Relaxed structures from a DFT study of gaseous Zr(CH2Ph)Cl3; name: (benzyl)trichlorozirconium

They can include metastable forms and fragments. An ion may have rearranged or come apart. Learned potentials proposed many of the starting structures.

The neutral form of Zr(CH2Ph)Cl3 (7 C, 3 Cl, 7 H and 1 Zr atoms, singlet), relaxed in ωB97X-D3(BJ):
18
pbc="F F F"
Zr 1.475 1.137 -1.025
C 0.355 -0.491 1.244
C -0.755 -0.016 1.942
C -1.979 0.151 1.293
C -2.091 -0.166 -0.062
C -0.988 -0.638 -0.771
C 0.259 -0.841 -0.127
C 1.474 -1.091 -0.917
H 1.314 -0.618 1.76
H -0.656 0.241 3
H -2.843 0.537 1.84
H -3.044 -0.026 -0.579
H -1.083 -0.881 -1.834
H 2.322 -1.506 -0.357
H 1.314 -1.592 -1.88
Cl 3.529 1.647 -0.055
Cl 1.491 1.478 -3.329
Cl -0.093 2.674 -0.142

The cation of Zr(CH2Ph)Cl3 (7 C, 3 Cl, 7 H and 1 Zr atoms, charge +1, doublet), relaxed in ωB97X-D3(BJ):
18
pbc="F F F"
Zr 0.352 1.562 -0.369
C 0.603 -0.629 1.127
C -0.426 0.106 1.717
C -1.607 0.393 0.999
C -1.747 -0.086 -0.318
C -0.723 -0.827 -0.918
C 0.488 -1.127 -0.214
C 1.556 -1.81 -0.841
H 1.525 -0.813 1.683
H -0.3 0.496 2.731
H -2.397 0.994 1.454
H -2.646 0.152 -0.893
H -0.833 -1.162 -1.952
H 2.489 -1.997 -0.304
H 1.464 -2.161 -1.872
Cl 2.584 1.72 0.165
Cl 0.237 1.722 -2.66
Cl -0.619 3.466 0.464

The anion of Zr(CH2Ph)Cl3 (7 C, 3 Cl, 7 H and 1 Zr atoms, charge -1, doublet), relaxed in ωB97X-D3(BJ):
18
pbc="F F F"
Zr 0.934 1.588 -0.59
C 0.722 -0.396 0.847
C -0.286 -0.34 1.858
C -1.604 -0.592 1.558
C -1.974 -0.95 0.227
C -1.023 -1.001 -0.769
C 0.351 -0.724 -0.503
C 1.373 -0.467 -1.505
H 1.776 -0.433 1.147
H 0.008 -0.079 2.88
H -2.371 -0.518 2.335
H -3.023 -1.15 -0.011
H -1.316 -1.232 -1.799
H 2.391 -0.815 -1.272
H 1.094 -0.623 -2.556
Cl 1.866 2.615 1.433
Cl 2.367 2.662 -2.251
Cl -1.284 2.455 -1.029

The neutral form of Zr(CH2Ph)Cl2 (7 C, 2 Cl, 7 H and 1 Zr atoms, doublet), relaxed in ωB97X-D3(BJ):
17
pbc="F F F"
Zr -1.417 0.556 -1.408
C 0.418 -0.889 -0.598
C 1.761 -0.427 -0.577
C 2.186 0.427 0.415
C 1.265 0.831 1.415
C -0.028 0.355 1.436
C -0.492 -0.59 0.462
C -1.902 -0.88 0.284
H 0.131 -1.645 -1.344
H 2.444 -0.748 -1.368
H 3.211 0.803 0.428
H 1.588 1.532 2.19
H -0.719 0.675 2.222
H -2.142 -1.84 -0.194
H -2.577 -0.618 1.106
Cl -2.042 -0.403 -3.466
Cl -1.687 2.861 -1.003

The cation of Zr(CH2Ph)Cl2 (7 C, 2 Cl, 7 H and 1 Zr atoms, charge +1, singlet), relaxed in ωB97X-D3(BJ):
17
pbc="F F F"
Zr -0.794 -0.827 -0.727
C 1.49 -0.157 0.119
C 1.001 -0.881 1.2
C -0.27 -0.575 1.753
C -0.841 0.684 1.43
C -0.363 1.415 0.35
C 0.699 0.893 -0.476
C 0.484 0.845 -1.882
H 2.376 -0.512 -0.416
H 1.54 -1.77 1.541
H -0.697 -1.194 2.545
H -1.746 1.016 1.947
H -0.921 2.287 -0.005
H -0.156 1.602 -2.35
H 1.256 0.406 -2.525
Cl -3.02 -0.349 -1.068
Cl -0.038 -2.884 -1.435

The anion of Zr(CH2Ph)Cl2 (7 C, 2 Cl, 7 H and 1 Zr atoms, charge -1, singlet), relaxed in ωB97X-D3(BJ):
17
pbc="F F F"
Zr 1.081 -0.146 -0.488
C -0.32 1.226 0.728
C -0.815 1.54 -0.577
C -1.06 0.547 -1.51
C -1.002 -0.866 -1.137
C -0.921 -1.151 0.286
C -0.406 -0.191 1.184
C 0.719 -0.505 1.999
H -0.106 2 1.467
H -0.751 2.576 -0.924
H -1.223 0.815 -2.558
H -1.369 -1.623 -1.832
H -0.788 -2.203 0.566
H 1.087 0.257 2.696
H 0.911 -1.548 2.282
Cl 2.46 -2.19 -0.446
Cl 2.504 1.459 -1.735
